Relaxed structures from a DFT study of Sn on N's site at the I2 stacking fault on (0001) in GaN (P63mc)

They can include metastable forms and reference structures, such as a clean host or a free molecule. Learned potentials proposed many of the starting structures, and made any amorphous part.

A guest at one site (Ga120N119Sn, charge -1), relaxed in r2SCAN:
240
Lattice="9.551 -5.5143 0 0 11.0286 0 -1.5918 -0.9191 25.9299" pbc="T T T"
Ga 4.775 -2.756 0.019
Ga 7.959 -2.757 0.016
Ga -0.001 -0.001 0.019
Ga 3.183 0.004 0.004
Ga 6.369 0.004 0.004
Ga 1.595 2.754 0.004
Ga 7.956 2.754 0.003
Ga 0.001 5.514 0.019
Ga 3.188 5.513 0.004
Ga 6.363 5.513 0.003
Ga 1.592 8.271 0.016
N 4.775 -2.757 1.965
N 7.959 -2.757 1.963
N 0 0 1.966
N 3.183 0.001 1.956
N 6.368 0.001 1.956
N 1.593 2.756 1.956
N 4.776 2.757 1.95
N 7.958 2.756 1.955
N 0 5.514 1.965
N 3.185 5.514 1.956
N 6.366 5.514 1.955
N 1.592 8.272 1.963
Ga 6.368 -3.678 2.591
Ga 1.593 -0.918 2.593
Ga 4.776 -0.917 2.589
Ga 7.958 -0.919 2.593
Ga 0.001 1.839 2.593
Ga 3.185 1.839 2.588
Ga 6.366 1.839 2.588
Ga 1.594 4.594 2.589
Ga 4.776 4.594 2.588
Ga 7.957 4.594 2.589
Ga -0.002 7.353 2.592
Ga 3.184 7.351 2.593
N 6.368 -3.677 4.537
N 1.592 -0.919 4.54
N 4.777 -0.919 4.537
N 7.96 -0.92 4.54
N 0 1.838 4.54
N 3.184 1.838 4.536
N 6.368 1.838 4.536
N 1.593 4.596 4.537
N 4.775 4.595 4.536
N 7.958 4.594 4.537
N 0 7.353 4.537
N 3.184 7.353 4.54
Ga 4.777 -2.758 5.173
Ga 7.958 -2.758 5.174
Ga -0.002 -0.001 5.174
Ga 3.184 0 5.172
Ga 6.368 0 5.174
Ga 1.592 2.758 5.172
Ga 4.776 2.758 5.172
Ga 7.96 2.756 5.173
Ga 0.001 5.516 5.173
Ga 3.184 5.515 5.174
Ga 6.367 5.515 5.173
Ga 1.59 8.271 5.174
N 4.779 -2.758 7.117
N 7.956 -2.76 7.118
N -0.005 -0.003 7.118
N 3.184 -0.002 7.116
N 6.372 -0.002 7.119
N 1.59 2.758 7.116
N 4.778 2.758 7.116
N 7.962 2.755 7.117
N 0.001 5.518 7.117
N 3.184 5.519 7.119
N 6.367 5.518 7.117
N 1.588 8.27 7.118
Ga 3.184 1.838 7.75
Ga 6.367 -3.676 7.769
Ga 1.589 -0.921 7.754
Ga 4.778 -0.921 7.754
Ga 7.967 -0.923 7.757
Ga -0.003 1.837 7.754
Ga 6.371 1.837 7.754
Ga 1.591 4.599 7.754
Ga 4.776 4.599 7.754
Ga 7.952 4.591 7.757
Ga 0 7.352 7.769
Ga 3.184 7.361 7.757
N 6.367 -3.676 9.717
N 1.585 -0.92 9.694
N 4.783 -0.92 9.694
N 7.979 -0.93 9.696
N -0.005 1.832 9.694
N 3.184 1.838 9.689
N 6.372 1.832 9.694
N 1.594 4.602 9.694
N 4.773 4.602 9.694
N 7.94 4.584 9.696
N 0 7.352 9.717
N 3.184 7.375 9.696
Ga -0.02 -0.012 10.319
Ga 3.184 -0.005 10.32
Ga 6.388 -0.012 10.319
Ga 1.588 2.76 10.32
Ga 4.78 2.76 10.32
Ga 3.184 5.538 10.319
Ga 7.965 -2.762 10.36
Ga 4.777 -2.75 10.36
Ga 7.953 2.752 10.36
Ga 0.007 5.512 10.36
Ga 6.36 5.512 10.36
Ga 1.591 8.279 10.36
N -0.043 -0.025 12.247
N 6.411 -0.025 12.247
N 3.184 5.564 12.247
N 7.971 -2.766 12.307
N 4.778 -2.743 12.308
N 3.184 -0.004 12.256
N 7.948 2.748 12.308
N 1.589 2.759 12.256
N 4.779 2.759 12.256
N 0.014 5.509 12.308
N 6.354 5.509 12.308
N 1.59 8.286 12.307
Ga 1.55 0.894 12.842
Ga 4.818 0.894 12.842
Ga 3.184 3.725 12.842
Ga 7.951 -4.607 12.954
Ga 3.184 -1.822 12.962
Ga 6.382 -1.839 12.954
Ga 7.967 0.907 12.954
Ga 0.014 3.668 12.962
Ga 6.353 3.668 12.962
Ga 1.598 6.446 12.954
Ga 4.769 6.446 12.954
Ga -0.014 9.189 12.954
N 1.517 0.876 14.746
N 4.851 0.876 14.746
N 3.184 3.763 14.746
N 7.949 -4.611 14.9
N 3.184 -1.813 14.916
N 6.386 -1.839 14.9
N 7.97 0.904 14.9
N 0.022 3.664 14.916
N 6.346 3.664 14.917
N 1.6 6.45 14.9
N 4.768 6.45 14.9
N -0.018 9.189 14.9
Ga 3.184 1.838 15.142
Ga 6.367 -3.676 15.547
Ga 0 7.352 15.547
Ga 1.575 -0.9 15.556
Ga 4.792 -0.9 15.556
Ga 7.979 -0.931 15.564
Ga 0.008 1.814 15.556
Ga 6.36 1.814 15.556
Ga 1.617 4.6 15.556
Ga 4.751 4.6 15.556
Ga 7.939 4.584 15.564
Ga 3.184 7.375 15.564
N 6.367 -3.676 17.494
N 1.499 -1.034 17.513
N 4.868 -1.033 17.513
N 7.998 -0.941 17.521
N -0.145 1.815 17.513
Sn 3.184 1.838 17.475
N 6.513 1.815 17.513
N 7.921 4.573 17.521
N 1.54 4.732 17.513
N 4.828 4.733 17.513
N 0 7.352 17.494
N 3.184 7.397 17.521
Ga 7.876 -4.631 18.163
Ga 6.44 -1.893 18.163
Ga 3.184 -1.785 18.155
Ga 8.043 0.883 18.163
Ga 0.046 3.649 18.155
Ga 6.321 3.65 18.155
Ga 1.581 6.523 18.163
Ga 4.786 6.524 18.163
Ga -0.073 9.136 18.163
Ga 1.294 0.747 18.293
Ga 5.074 0.747 18.293
Ga 3.184 4.02 18.293
N 7.938 -4.604 20.129
N 6.386 -1.852 20.129
N 3.184 -1.826 20.128
N 7.98 0.91 20.129
N 0.01 3.67 20.128
N 6.357 3.67 20.128
N 1.589 6.456 20.129
N 4.778 6.456 20.129
N -0.018 9.177 20.129
N 1.511 0.872 20.244
N 4.857 0.872 20.244
N 3.184 3.77 20.244
Ga 3.184 1.838 20.668
Ga 6.367 -3.676 20.776
Ga 1.578 -0.956 20.803
Ga 4.789 -0.956 20.803
Ga 7.968 -0.924 20.761
Ga -0.038 1.845 20.803
Ga 6.406 1.845 20.803
Ga 1.567 4.625 20.803
Ga 4.8 4.625 20.803
Ga 7.951 4.59 20.761
Ga 0 7.352 20.776
Ga 3.184 7.362 20.761
N 6.367 -3.676 22.731
N 7.957 -0.918 22.723
N 3.184 1.838 22.678
N 7.962 4.597 22.723
N 3.184 7.35 22.723
N 0 7.352 22.731
N 1.592 -0.94 22.751
N 4.776 -0.94 22.751
N -0.018 1.848 22.751
N 6.385 1.848 22.751
N 1.574 4.606 22.751
N 4.793 4.606 22.751
Ga 1.597 0.922 23.326
Ga 4.77 0.922 23.326
Ga 3.184 3.67 23.326
Ga 7.954 -4.599 23.366
Ga 3.184 -1.849 23.373
Ga 6.373 -1.841 23.366
Ga 7.965 0.915 23.366
Ga -0.009 3.681 23.373
Ga 6.376 3.681 23.372
Ga 1.593 6.44 23.366
Ga 4.775 6.44 23.366
Ga -0.006 9.188 23.366
N 7.956 -4.599 25.316
N 3.184 -1.841 25.321
N 6.372 -1.839 25.316
N 1.593 0.919 25.293
N 4.775 0.919 25.292
N 7.962 0.916 25.316
N -0.002 3.677 25.321
N 3.184 3.675 25.292
N 6.37 3.678 25.32
N 1.593 6.438 25.316
N 4.774 6.438 25.316
N -0.004 9.189 25.316
Ga 3.184 1.838 25.925

A guest at one site (Ga120N119Sn, charge -1), relaxed in r2SCAN:
240
Lattice="9.551 -5.5143 0 0 11.0286 0 -1.5918 -0.9191 25.9299" pbc="T T T"
Ga 4.792 -2.766 0.001
Ga 7.982 -2.753 -0.002
Ga 3.176 -0.021 -0.002
Ga 4.76 2.748 0.001
Ga 1.57 2.762 -0.002
Ga 7.945 2.775 -0.002
Ga 0 5.533 0.001
Ga 6.376 5.493 -0.002
Ga 1.607 8.29 -0.002
Sn 0 0 1.906
N 6.368 0 1.936
N 3.184 5.515 1.936
N 4.813 -2.778 1.959
N 7.906 -2.621 1.954
N 3.329 -0.021 1.954
N 7.868 2.642 1.954
N 4.739 2.736 1.959
N 1.646 2.894 1.954
N 6.222 5.493 1.954
N 0 5.557 1.959
N 1.684 8.157 1.954
Ga 6.412 -3.701 2.596
Ga 4.859 -0.954 2.603
Ga 7.949 -0.829 2.603
Ga 3.14 1.813 2.596
Ga 6.295 1.784 2.603
Ga 4.693 4.56 2.603
Ga 1.603 4.685 2.603
Ga 3.256 7.299 2.603
Ga 0 7.404 2.596
Ga 1.888 -1.089 2.732
Ga 0.001 2.179 2.733
Ga 7.664 4.425 2.732
N 6.378 -3.681 4.568
N 4.797 -0.928 4.569
N 7.957 -0.896 4.569
N 3.175 1.833 4.568
N 6.349 1.825 4.569
N 1.595 4.619 4.569
N 4.755 4.587 4.569
N 3.203 7.339 4.569
N 0 7.364 4.568
N 1.673 -0.965 4.683
N 0.001 1.932 4.683
N 7.879 4.549 4.683
Ga 0 0 5.107
Ga 4.784 -2.761 5.202
Ga 7.935 -2.727 5.243
Ga 3.222 0.007 5.243
Ga 6.368 0 5.216
Ga 7.946 2.721 5.242
Ga 1.617 2.787 5.243
Ga 4.768 2.753 5.202
Ga 0 5.524 5.202
Ga 3.184 5.515 5.216
Ga 6.33 5.521 5.242
Ga 1.605 8.236 5.242
N 0 0 7.118
N 4.774 -2.755 7.163
N 7.942 -2.746 7.191
N 3.202 0.01 7.191
N 6.368 0 7.171
N 7.959 2.737 7.191
N 1.61 2.768 7.191
N 4.778 2.759 7.163
N 0 5.512 7.163
N 3.184 5.515 7.171
N 6.35 5.525 7.191
N 1.593 8.252 7.191
Ga 6.359 -3.671 7.813
Ga 1.587 -0.915 7.766
Ga 4.781 -0.922 7.806
Ga 7.96 -0.912 7.806
Ga 0 1.832 7.766
Ga 3.193 1.844 7.812
Ga 6.362 1.836 7.806
Ga 1.592 4.602 7.806
Ga 4.771 4.592 7.806
Ga 7.965 4.599 7.766
Ga 0 7.343 7.812
Ga 3.19 7.35 7.806
N 1.591 -0.918 9.732
N 0.001 1.837 9.732
N 7.961 4.596 9.732
N 6.366 -3.675 9.761
N 4.779 -0.922 9.756
N 7.961 -0.914 9.756
N 3.187 1.84 9.761
N 6.364 1.838 9.756
N 1.591 4.6 9.756
N 4.773 4.592 9.756
N 0 7.351 9.761
N 3.188 7.352 9.756
Ga 4.777 -2.758 10.387
Ga 7.964 -2.758 10.372
Ga 0 0 10.362
Ga 3.181 -0.003 10.371
Ga 6.368 0 10.384
Ga 1.588 2.756 10.371
Ga 4.775 2.757 10.388
Ga 7.958 2.762 10.372
Ga 0 5.516 10.387
Ga 3.184 5.515 10.384
Ga 6.371 5.511 10.372
Ga 1.593 8.276 10.372
N 4.776 -2.757 12.336
N 7.962 -2.757 12.326
N 0 0 12.32
N 3.183 -0.001 12.326
N 6.368 0 12.334
N 1.591 2.757 12.326
N 4.776 2.758 12.337
N 7.959 2.76 12.327
N 0 5.515 12.336
N 3.184 5.515 12.334
N 6.369 5.513 12.327
N 1.593 8.274 12.326
Ga 7.961 -4.596 12.959
Ga 3.183 -1.837 12.963
Ga 6.37 -1.839 12.963
Ga 1.591 0.919 12.958
Ga 4.774 0.918 12.963
Ga 7.959 0.922 12.964
Ga 0.001 3.676 12.963
Ga 3.182 3.676 12.963
Ga 6.368 3.677 12.965
Ga 1.592 6.437 12.963
Ga 4.778 6.432 12.964
Ga 0 9.193 12.959
N 7.96 -4.595 14.91
N 3.184 -1.837 14.911
N 6.369 -1.838 14.911
N 1.591 0.919 14.909
N 4.776 0.918 14.911
N 7.959 0.921 14.913
N 0.001 3.676 14.911
N 3.183 3.677 14.911
N 6.368 3.677 14.914
N 1.592 6.435 14.911
N 4.777 6.433 14.913
N 0 9.192 14.91
Ga 1.592 -0.919 15.549
Ga 4.776 -0.919 15.549
Ga 7.96 -0.919 15.547
Ga 0 1.839 15.549
Ga 3.184 1.838 15.547
Ga 1.592 4.596 15.549
Ga 3.184 7.353 15.547
Ga 6.369 -3.676 15.55
Ga 6.366 1.838 15.551
Ga 4.775 4.594 15.551
Ga 7.96 4.596 15.551
Ga 0.001 7.354 15.55
N 6.368 -3.674 17.494
N 1.594 -0.92 17.494
N 4.776 -0.919 17.492
N 7.96 -0.92 17.489
N 0.001 1.841 17.494
N 3.185 1.839 17.488
N 6.366 1.837 17.495
N 1.592 4.596 17.492
N 4.774 4.594 17.495
N 7.96 4.596 17.497
N 0.002 7.352 17.494
N 3.183 7.354 17.489
Ga 7.96 -4.593 18.134
Ga 3.188 -1.84 18.134
Ga 6.368 -1.833 18.134
Ga 1.595 0.921 18.127
Ga 4.772 0.917 18.134
Ga 7.96 0.916 18.127
Ga 0 3.681 18.134
Ga 3.18 3.674 18.134
Ga 6.366 3.676 18.134
Ga 1.596 6.432 18.134
Ga 4.773 6.435 18.127
Ga 0.002 9.19 18.134
N 7.96 -4.588 20.078
N 3.192 -1.842 20.074
N 6.368 -1.828 20.075
N 1.599 0.923 20.064
N 4.768 0.915 20.075
N 7.96 0.912 20.064
N 0 3.686 20.074
N 3.176 3.672 20.075
N 6.362 3.674 20.078
N 1.6 6.429 20.075
N 4.769 6.438 20.064
N 0.006 9.188 20.078
Ga 6.354 -3.667 20.704
Ga 1.607 -0.911 20.704
Ga 4.776 -0.919 20.733
Ga 7.96 -0.919 20.732
Ga 0.014 1.847 20.704
Ga 3.184 1.838 20.732
Ga 6.367 1.822 20.704
Ga 1.592 4.596 20.733
Ga 4.761 4.603 20.704
Ga 7.96 4.596 20.71
Ga 0.001 7.337 20.704
Ga 3.184 7.353 20.732
N 6.34 -3.657 22.636
N 1.622 -0.904 22.636
N 6.366 1.805 22.636
N 0.028 1.857 22.636
N 4.746 4.61 22.636
N 0.003 7.32 22.636
N 4.776 -0.919 22.676
N 7.96 -0.919 22.676
N 3.184 1.838 22.677
N 1.592 4.596 22.676
N 7.96 4.596 22.655
N 3.184 7.353 22.676
Ga 7.96 -4.54 23.221
Ga 6.321 3.649 23.221
Ga 0.048 9.164 23.222
Ga 3.188 -1.84 23.329
Ga 6.367 -1.833 23.329
Ga 1.589 0.918 23.329
Ga 4.772 0.917 23.329
Ga 7.96 0.923 23.328
Ga 0.001 3.681 23.329
Ga 3.18 3.675 23.329
Ga 1.596 6.431 23.329
Ga 4.779 6.432 23.328
N 7.96 -4.502 25.124
N 6.287 3.63 25.124
N 0.081 9.144 25.124
N 3.195 -1.848 25.273
N 6.371 -1.823 25.273
N 1.574 0.909 25.283
N 4.762 0.915 25.273
N 7.96 0.94 25.283
N -0.003 3.691 25.273
N 3.174 3.667 25.273
N 1.606 6.43 25.273
N 4.794 6.423 25.282
Ga 7.96 4.596 25.5
Ga 4.776 -0.919 25.92
Ga 1.592 4.596 25.92

A guest at one site (Ga120N119Sn, charge -1), relaxed in r2SCAN:
240
Lattice="9.551 -5.5143 0 0 11.0286 0 -1.5918 -0.9191 25.9299" pbc="T T T"
Ga 7.876 -2.722 0.011
Ga 0.044 0.025 0.003
Ga 6.323 0.026 0.003
Ga 9.479 0.054 0.011
Ga 8.042 2.793 0.011
Ga 3.184 5.463 0.003
Ga 6.439 5.568 0.011
Ga 1.581 8.182 0.011
Ga 4.786 8.182 0.011
Ga 3.183 -0.341 0.14
Ga 1.296 2.927 0.14
Ga 5.071 2.928 0.141
N 4.778 -2.78 1.977
N 7.938 -2.748 1.977
N 0.009 0.005 1.976
N 6.358 0.006 1.976
N 7.98 2.766 1.977
N -0.019 5.528 1.977
N 3.184 5.503 1.976
N 6.386 5.528 1.977
N 1.589 8.249 1.977
N 3.183 -0.093 2.091
N 1.511 2.804 2.091
N 4.856 2.804 2.091
Ga 3.184 1.838 2.515
Ga 6.367 -3.676 2.624
Ga 7.951 -0.914 2.61
Ga 7.967 4.6 2.61
Ga 3.184 7.343 2.61
Ga 0 7.352 2.624
Ga 1.567 -0.949 2.65
Ga 4.8 -0.949 2.65
Ga -0.038 1.831 2.65
Ga 6.405 1.831 2.65
Ga 1.578 4.631 2.65
Ga 4.789 4.632 2.65
N 3.184 1.838 4.526
N 6.367 -3.676 4.579
N 1.574 -0.929 4.599
N 4.793 -0.929 4.599
N 7.961 -0.92 4.571
N -0.018 1.828 4.599
N 6.385 1.828 4.599
N 1.591 4.616 4.599
N 4.776 4.616 4.599
N 7.957 4.594 4.571
N 0 7.352 4.579
N 3.183 7.355 4.571
Ga 4.775 -2.764 5.213
Ga 7.954 -2.753 5.213
Ga -0.009 -0.005 5.22
Ga 3.183 0.006 5.174
Ga 6.376 -0.005 5.22
Ga 1.597 2.754 5.174
Ga 4.77 2.754 5.174
Ga 7.965 2.761 5.213
Ga -0.006 5.517 5.213
Ga 3.183 5.525 5.22
Ga 6.373 5.517 5.213
Ga 1.592 8.265 5.213
N 3.183 0.001 7.14
N 1.593 2.757 7.14
N 4.774 2.757 7.14
N 4.774 -2.761 7.164
N 7.956 -2.754 7.164
N -0.002 -0.001 7.168
N 6.369 -0.001 7.168
N 7.962 2.76 7.164
N -0.004 5.515 7.164
N 3.183 5.517 7.168
N 6.372 5.516 7.164
N 1.593 8.268 7.164
Ga 6.367 -3.676 7.793
Ga 1.596 -0.917 7.782
Ga 4.771 -0.918 7.781
Ga 7.958 -0.919 7.796
Ga 0.003 1.841 7.782
Ga 3.183 1.838 7.773
Ga 6.364 1.841 7.781
Ga 1.591 4.591 7.781
Ga 4.776 4.591 7.781
Ga 7.96 4.596 7.797
Ga 0 7.352 7.793
Ga 3.183 7.352 7.796
N 6.367 -3.676 9.741
N 1.593 -0.918 9.734
N 4.773 -0.918 9.734
N 7.959 -0.919 9.743
N 0.001 1.839 9.734
N 3.183 1.838 9.728
N 6.366 1.84 9.733
N 1.591 4.594 9.734
N 4.776 4.594 9.733
N 7.959 4.596 9.744
N 0 7.352 9.741
N 3.183 7.353 9.743
Ga 4.775 -2.755 10.368
Ga 7.961 -2.758 10.368
Ga 0.002 0.001 10.367
Ga 3.183 0.002 10.365
Ga 6.365 0.002 10.365
Ga 1.593 2.756 10.365
Ga 4.774 2.756 10.363
Ga 7.958 2.756 10.368
Ga 0.001 5.513 10.368
Ga 3.184 5.512 10.365
Ga 6.366 5.514 10.368
Ga 1.592 8.274 10.368
N 4.775 -2.756 12.317
N 7.96 -2.758 12.317
N 0 0 12.317
N 3.183 0.001 12.316
N 6.367 0.001 12.314
N 1.592 2.757 12.316
N 4.774 2.757 12.313
N 7.959 2.757 12.317
N 0.001 5.514 12.317
N 3.184 5.514 12.314
N 6.366 5.514 12.317
N 1.592 8.273 12.317
Ga 7.958 -4.595 12.954
Ga 3.183 -1.837 12.954
Ga 6.368 -1.838 12.95
Ga 1.592 0.919 12.955
Ga 4.776 0.92 12.953
Ga 7.959 0.918 12.952
Ga 0 3.676 12.954
Ga 3.184 3.676 12.953
Ga 6.366 3.675 12.95
Ga 1.592 6.434 12.95
Ga 4.775 6.434 12.952
Ga -0.001 9.19 12.954
N 7.957 -4.594 14.9
N 3.183 -1.84 14.9
N 6.369 -1.838 14.894
N 1.592 0.919 14.903
N 4.777 0.92 14.899
N 7.959 0.919 14.897
N -0.002 3.677 14.9
N 3.185 3.677 14.899
N 6.365 3.675 14.894
N 1.592 6.435 14.894
N 4.775 6.434 14.897
N 0 9.188 14.9
Ga 6.363 -3.674 15.541
Ga 1.591 -0.921 15.542
Ga 4.779 -0.92 15.535
Ga 7.955 -0.917 15.542
Ga -0.002 1.839 15.542
Ga 3.185 1.839 15.542
Ga 6.371 1.84 15.541
Ga 1.592 4.599 15.535
Ga 4.779 4.597 15.541
Ga 7.956 4.593 15.535
Ga 0 7.348 15.541
Ga 3.183 7.348 15.542
N 6.359 -3.671 17.482
N 1.592 -0.925 17.486
N 4.782 -0.923 17.472
N 7.951 -0.915 17.482
N -0.006 1.841 17.486
N 3.189 1.841 17.486
N 6.375 1.843 17.482
N 1.592 4.603 17.472
N 4.783 4.6 17.482
N 7.952 4.591 17.472
N 0 7.343 17.482
N 3.183 7.343 17.482
Ga 7.944 -4.603 18.112
Ga 3.197 -1.847 18.112
Ga 6.367 -1.838 18.14
Ga 1.592 0.919 18.117
Ga 4.79 0.912 18.112
Ga 7.959 0.919 18.141
Ga -0.001 3.692 18.112
Ga 3.184 3.692 18.112
Ga 6.367 3.676 18.14
Ga 1.592 6.433 18.14
Ga 4.775 6.433 18.141
Ga -0.014 9.182 18.112
N 7.929 -4.61 20.044
N 3.211 -1.856 20.044
N 4.805 0.904 20.044
N -0.002 3.709 20.044
N 3.186 3.709 20.044
N -0.028 9.172 20.044
N 6.367 -1.838 20.084
N 1.592 0.919 20.062
N 7.959 0.919 20.083
N 6.367 3.676 20.084
N 1.592 6.433 20.084
N 4.775 6.433 20.083
Ga 1.592 -0.973 20.629
Ga -0.047 1.865 20.629
Ga 3.231 1.865 20.629
Ga 6.363 -3.674 20.737
Ga 4.772 -0.917 20.736
Ga 7.955 -0.916 20.737
Ga 6.371 1.84 20.737
Ga 1.592 4.592 20.736
Ga 4.779 4.598 20.737
Ga 7.962 4.597 20.736
Ga -0.001 7.348 20.737
Ga 3.184 7.348 20.737
N 1.592 -1.012 22.532
N -0.081 1.884 22.532
N 3.264 1.885 22.532
N 6.357 -3.666 22.68
N 4.757 -0.909 22.69
N 7.945 -0.915 22.68
N 6.378 1.848 22.68
N 1.592 4.574 22.69
N 4.789 4.599 22.68
N 7.977 4.606 22.69
N 0.003 7.338 22.68
N 3.18 7.338 22.68
Ga 1.592 0.919 22.908
Ga 7.967 -4.574 23.335
Ga 3.161 -1.842 23.335
Ga 6.351 -1.829 23.339
Ga 4.768 0.941 23.335
Ga 7.959 0.919 23.328
Ga -0.015 3.658 23.335
Ga 3.199 3.658 23.335
Ga 6.383 3.685 23.339
Ga 1.592 6.415 23.339
Ga 4.775 6.433 23.328
Ga 0.023 9.186 23.335
Sn 1.592 0.919 25.243
N 7.814 -4.574 25.292
N 3.237 -1.974 25.292
N 6.33 -1.817 25.297
N 4.921 0.941 25.292
N 7.959 0.919 25.274
N 6.404 3.697 25.297
N -0.091 3.791 25.292
N 3.275 3.791 25.292
N 1.592 6.391 25.297
N 4.775 6.434 25.274
N -0.054 9.054 25.292
